Relaxed structures: Fm-3m Cu(111) on R-3c Ti2O3(0001)

4 cells of Cu(111) on 1 of Ti2O3(0001), with [01-1] along [1-210]; the film is strained by +0.8% and +0.8% in the plane and −0.5% along its normal. The learned potential PET-MAD placed the film on the substrate, for up to three pairs of terminations. DFT then relaxed up to 6 Å on each side of the interface, with the rest of the substrate held and the rest of the film rigid, and the same atoms of each slab alone.

The interface (Cu24O18Ti12), relaxed in r2SCAN+rVV10:
54
Lattice="5.09 0 0 -2.545 4.4081 0 0 0 38.4" pbc="T T F"
Ti 2.548 1.467 6.696
O -0.803 1.516 7.196
O 1.632 2.947 7.187
O -0.827 4.346 7.19
Ti 2.546 4.401 8.232
Ti 0.001 2.942 8.374
O 0.798 1.437 9.465
O -1.696 2.998 9.47
O 0.9 4.373 9.472
Ti 2.545 1.466 10.488
Ti 2.545 4.406 10.759
O 1.744 0.083 11.777
O 4.146 1.469 11.777
O 1.744 2.856 11.777
Ti 0 2.939 12.769
Ti 2.545 1.469 13.08
O 0.801 1.552 14.072
O -1.601 2.939 14.072
O 0.801 4.326 14.072
Ti 5.088 0 15.055
Ti -0.003 2.934 15.376
O 1.611 0.03 16.349
O 4.241 1.379 16.341
O 1.754 2.99 16.353
Ti 2.538 1.457 17.418
Ti 5.069 0.001 17.623
O 3.329 0.036 18.593
O 0.891 1.477 18.583
O 3.374 2.882 18.563
Ti -0.017 2.923 19.317
Cu 0.28 0.219 21.567
Cu 2.836 0.202 21.584
Cu -0.989 2.43 21.647
Cu 1.543 2.419 21.609
Cu 1.561 0.925 23.62
Cu 4.103 0.929 23.625
Cu 2.825 3.142 23.635
Cu 0.292 3.141 23.663
Cu 0.309 1.649 25.669
Cu 2.853 1.652 25.668
Cu -0.966 3.857 25.675
Cu 1.581 3.859 25.681
Cu 0.318 0.176 27.711
Cu 2.863 0.176 27.711
Cu -0.955 2.38 27.711
Cu 1.59 2.38 27.711
Cu 1.594 0.903 29.733
Cu 4.139 0.903 29.733
Cu 0.322 3.107 29.733
Cu 2.867 3.107 29.733
Cu 0.321 1.638 31.747
Cu 2.866 1.638 31.747
Cu -0.951 3.842 31.747
Cu 1.594 3.842 31.747

The strained slab of Fm-3m Cu(111) alone (Cu24), relaxed in r2SCAN+rVV10:
24
Lattice="5.09 0 0 -2.545 4.4081 0 0 0 24" pbc="T T F"
Cu 0.244 0.198 6.925
Cu 2.789 0.198 6.925
Cu -1.028 2.402 6.925
Cu 1.517 2.402 6.925
Cu 1.517 0.933 8.94
Cu 4.062 0.933 8.94
Cu 0.244 3.137 8.94
Cu 2.789 3.137 8.94
Cu 0.262 1.659 10.975
Cu 2.807 1.659 10.975
Cu -1.011 3.863 10.974
Cu 1.534 3.863 10.974
Cu 0.27 0.186 13.009
Cu 2.815 0.186 13.009
Cu -1.002 2.39 13.009
Cu 1.543 2.39 13.009
Cu 1.547 0.913 15.031
Cu 4.092 0.913 15.031
Cu 0.274 3.117 15.031
Cu 2.819 3.117 15.031
Cu 0.274 1.649 17.045
Cu 2.819 1.649 17.045
Cu -0.998 3.853 17.045
Cu 1.547 3.853 17.045
